Relaxed structures from a DFT study of atomic H adsorbed on Mo(110) precovered with 5.3 Br per nm²

They can include metastable forms and reference structures, such as a clean host or a free molecule. Learned potentials proposed many of the starting structures, and made any amorphous part.

A slab (Br6HMo64), relaxed in rev-vdW-DF2 with the first 32 atoms held:
71
Lattice="10.9074 0 0 -3.6358 10.2836 0 0 0 22.5" pbc="T T F"
Mo 0 0 6
Mo 2.727 0 6
Mo 5.454 0 6
Mo 8.181 0 6
Mo -0.909 2.571 6
Mo 1.818 2.571 6
Mo 4.545 2.571 6
Mo 7.272 2.571 6
Mo -1.818 5.142 6
Mo 0.909 5.142 6
Mo 3.636 5.142 6
Mo 6.363 5.142 6
Mo -2.727 7.713 6
Mo 0 7.713 6
Mo 2.727 7.713 6
Mo 5.454 7.713 6
Mo 0.909 1.285 8.226
Mo 3.636 1.285 8.226
Mo 6.363 1.285 8.226
Mo 9.089 1.285 8.226
Mo 0 3.856 8.226
Mo 2.727 3.856 8.226
Mo 5.454 3.856 8.226
Mo 8.181 3.856 8.226
Mo -0.909 6.427 8.226
Mo 1.818 6.427 8.226
Mo 4.545 6.427 8.226
Mo 7.272 6.427 8.226
Mo -1.818 8.998 8.226
Mo 0.909 8.998 8.226
Mo 3.636 8.998 8.226
Mo 6.363 8.998 8.226
Mo 4.539 2.563 10.449
Mo 7.278 2.574 10.449
Mo 3.629 5.125 10.444
Mo 9.09 5.124 10.448
Mo -2.718 7.727 10.438
Mo 2.731 7.729 10.445
Mo 4.536 10.281 10.447
Mo 0.008 0.01 10.465
Mo 5.458 0.003 10.481
Mo 1.801 2.578 10.492
Mo 9.99 2.568 10.471
Mo 0.901 5.148 10.468
Mo 6.36 5.141 10.461
Mo 0.007 7.712 10.477
Mo 5.46 7.71 10.46
Mo -0.9 10.281 10.5
Mo 6.421 1.249 12.621
Mo 9.027 1.313 12.613
Mo 8.217 3.843 12.634
Mo 5.423 3.923 12.61
Mo -0.922 6.443 12.612
Mo 1.828 6.412 12.613
Mo 7.293 6.388 12.591
Mo 4.528 6.475 12.595
Mo 6.399 8.922 12.613
Mo 3.606 9.012 12.637
Mo 0.94 1.249 12.651
Mo 3.587 1.371 12.683
Mo 2.842 3.806 12.653
Mo -0.054 3.922 12.701
Mo 1 8.903 12.689
Mo -1.925 9.006 12.682
H 2.194 0.38 13.748
Br 6.919 4.729 14.742
Br 1.66 4.838 14.75
Br 5.015 0.635 14.775
Br -0.493 2.008 14.754
Br -0.71 7.956 14.776
Br 4.886 8.13 14.752

A slab (Br6HMo64), relaxed in rev-vdW-DF2 with the first 32 atoms held:
71
Lattice="10.9074 0 0 -3.6358 10.2836 0 0 0 22.5" pbc="T T F"
Mo 0 0 6
Mo 2.727 0 6
Mo 5.454 0 6
Mo 8.181 0 6
Mo -0.909 2.571 6
Mo 1.818 2.571 6
Mo 4.545 2.571 6
Mo 7.272 2.571 6
Mo -1.818 5.142 6
Mo 0.909 5.142 6
Mo 3.636 5.142 6
Mo 6.363 5.142 6
Mo -2.727 7.713 6
Mo 0 7.713 6
Mo 2.727 7.713 6
Mo 5.454 7.713 6
Mo 0.909 1.285 8.226
Mo 3.636 1.285 8.226
Mo 6.363 1.285 8.226
Mo 9.089 1.285 8.226
Mo 0 3.856 8.226
Mo 2.727 3.856 8.226
Mo 5.454 3.856 8.226
Mo 8.181 3.856 8.226
Mo -0.909 6.427 8.226
Mo 1.818 6.427 8.226
Mo 4.545 6.427 8.226
Mo 7.272 6.427 8.226
Mo -1.818 8.998 8.226
Mo 0.909 8.998 8.226
Mo 3.636 8.998 8.226
Mo 6.363 8.998 8.226
Mo -0.917 10.262 10.441
Mo 4.535 10.263 10.444
Mo 5.447 0 10.463
Mo 10.904 0.003 10.453
Mo -0.901 2.567 10.465
Mo 1.818 2.587 10.454
Mo 4.55 2.565 10.463
Mo 7.27 2.586 10.45
Mo -1.796 5.136 10.486
Mo 0.923 5.142 10.471
Mo 3.656 5.138 10.479
Mo 6.375 5.142 10.474
Mo -2.72 7.719 10.456
Mo -0.003 7.703 10.461
Mo 2.735 7.718 10.46
Mo 5.451 7.701 10.472
Mo 0.917 1.248 12.598
Mo 3.621 1.31 12.593
Mo 6.381 1.26 12.601
Mo 9.075 1.306 12.592
Mo 8.146 3.839 12.627
Mo 2.683 3.857 12.627
Mo 1.89 6.376 12.624
Mo 7.353 6.365 12.623
Mo -0.996 6.485 12.646
Mo 3.692 8.976 12.643
Mo 0.881 9.071 12.615
Mo 6.372 9.069 12.635
Mo 0.067 3.786 12.724
Mo 5.516 3.801 12.716
Mo 4.461 6.456 12.672
Mo -1.725 8.945 12.653
H 4.979 8.18 13.75
Br 0.396 5.753 14.743
Br -2.993 9.871 14.748
Br 2.361 9.897 14.738
Br 3.819 2.837 14.763
Br 9.3 2.833 14.767
Br 5.907 5.659 14.751

A slab (Br6HMo64), relaxed in rev-vdW-DF2 with the first 32 atoms held:
71
Lattice="10.9074 0 0 -3.6358 10.2836 0 0 0 22.5" pbc="T T F"
Mo 0 0 6
Mo 2.727 0 6
Mo 5.454 0 6
Mo 8.181 0 6
Mo -0.909 2.571 6
Mo 1.818 2.571 6
Mo 4.545 2.571 6
Mo 7.272 2.571 6
Mo -1.818 5.142 6
Mo 0.909 5.142 6
Mo 3.636 5.142 6
Mo 6.363 5.142 6
Mo -2.727 7.713 6
Mo 0 7.713 6
Mo 2.727 7.713 6
Mo 5.454 7.713 6
Mo 0.909 1.285 8.226
Mo 3.636 1.285 8.226
Mo 6.363 1.285 8.226
Mo 9.089 1.285 8.226
Mo 0 3.856 8.226
Mo 2.727 3.856 8.226
Mo 5.454 3.856 8.226
Mo 8.181 3.856 8.226
Mo -0.909 6.427 8.226
Mo 1.818 6.427 8.226
Mo 4.545 6.427 8.226
Mo 7.272 6.427 8.226
Mo -1.818 8.998 8.226
Mo 0.909 8.998 8.226
Mo 3.636 8.998 8.226
Mo 6.363 8.998 8.226
Mo 4.534 2.563 10.449
Mo 3.626 5.127 10.444
Mo 9.09 5.122 10.446
Mo -2.714 7.724 10.445
Mo 2.727 7.729 10.442
Mo 0.01 0.008 10.459
Mo 5.462 0.004 10.488
Mo 8.173 0 10.463
Mo 1.804 2.578 10.482
Mo 7.273 2.568 10.457
Mo 9.996 2.571 10.465
Mo 0.902 5.148 10.474
Mo 6.359 5.141 10.461
Mo 0.01 7.708 10.476
Mo 5.46 7.712 10.46
Mo -0.899 10.278 10.484
Mo 6.369 1.282 12.64
Mo 9.073 1.327 12.63
Mo 3.554 1.354 12.648
Mo 2.84 3.816 12.647
Mo 8.224 3.834 12.632
Mo 5.43 3.918 12.614
Mo -0.922 6.432 12.62
Mo 1.829 6.438 12.614
Mo 7.289 6.368 12.6
Mo 4.53 6.48 12.586
Mo 6.42 8.901 12.611
Mo 0.984 1.213 12.653
Mo -0.072 3.911 12.694
Mo 0.979 8.925 12.708
Mo -1.916 9.031 12.656
Mo 3.605 8.985 12.658
H 7.682 0.42 13.689
Br 6.93 4.697 14.748
Br 1.654 4.858 14.744
Br 4.851 0.66 14.776
Br -0.362 1.924 14.774
Br -0.762 7.987 14.768
Br 4.93 8.066 14.755

A slab (Br6HMo64), relaxed in rev-vdW-DF2 with the first 32 atoms held:
71
Lattice="10.9074 0 0 -3.6358 10.2836 0 0 0 22.5" pbc="T T F"
Mo 0 0 6
Mo 2.727 0 6
Mo 5.454 0 6
Mo 8.181 0 6
Mo -0.909 2.571 6
Mo 1.818 2.571 6
Mo 4.545 2.571 6
Mo 7.272 2.571 6
Mo -1.818 5.142 6
Mo 0.909 5.142 6
Mo 3.636 5.142 6
Mo 6.363 5.142 6
Mo -2.727 7.713 6
Mo 0 7.713 6
Mo 2.727 7.713 6
Mo 5.454 7.713 6
Mo 0.909 1.285 8.226
Mo 3.636 1.285 8.226
Mo 6.363 1.285 8.226
Mo 9.089 1.285 8.226
Mo 0 3.856 8.226
Mo 2.727 3.856 8.226
Mo 5.454 3.856 8.226
Mo 8.181 3.856 8.226
Mo -0.909 6.427 8.226
Mo 1.818 6.427 8.226
Mo 4.545 6.427 8.226
Mo 7.272 6.427 8.226
Mo -1.818 8.998 8.226
Mo 0.909 8.998 8.226
Mo 3.636 8.998 8.226
Mo 6.363 8.998 8.226
Mo 4.536 2.558 10.442
Mo 7.281 2.573 10.443
Mo 9.091 5.133 10.443
Mo -2.718 7.726 10.442
Mo 0.011 0.012 10.457
Mo 1.811 2.557 10.457
Mo 9.994 2.574 10.469
Mo 0.91 5.148 10.451
Mo 3.636 5.13 10.46
Mo 6.359 5.145 10.472
Mo 0.005 7.708 10.479
Mo 2.737 7.705 10.487
Mo 5.465 7.716 10.46
Mo -0.894 10.273 10.503
Mo 1.824 10.28 10.479
Mo 4.539 10.28 10.451
Mo 0.944 1.261 12.647
Mo 6.41 1.25 12.622
Mo 9.036 1.327 12.604
Mo 2.81 3.826 12.62
Mo 8.198 3.844 12.647
Mo -0.057 3.893 12.604
Mo 5.487 3.868 12.581
Mo -0.861 6.394 12.622
Mo 1.791 6.432 12.633
Mo 7.273 6.393 12.581
Mo 6.419 8.93 12.62
Mo 3.622 9.022 12.634
Mo 3.589 1.385 12.679
Mo 4.523 6.443 12.698
Mo 1.01 8.926 12.707
Mo -1.927 9.009 12.679
H 2.19 0.38 13.746
Br -0.405 2.215 14.725
Br 5.002 0.612 14.768
Br 6.921 4.747 14.756
Br 2.896 5.383 14.776
Br -0.719 7.939 14.765
Br 4.98 8.328 14.775
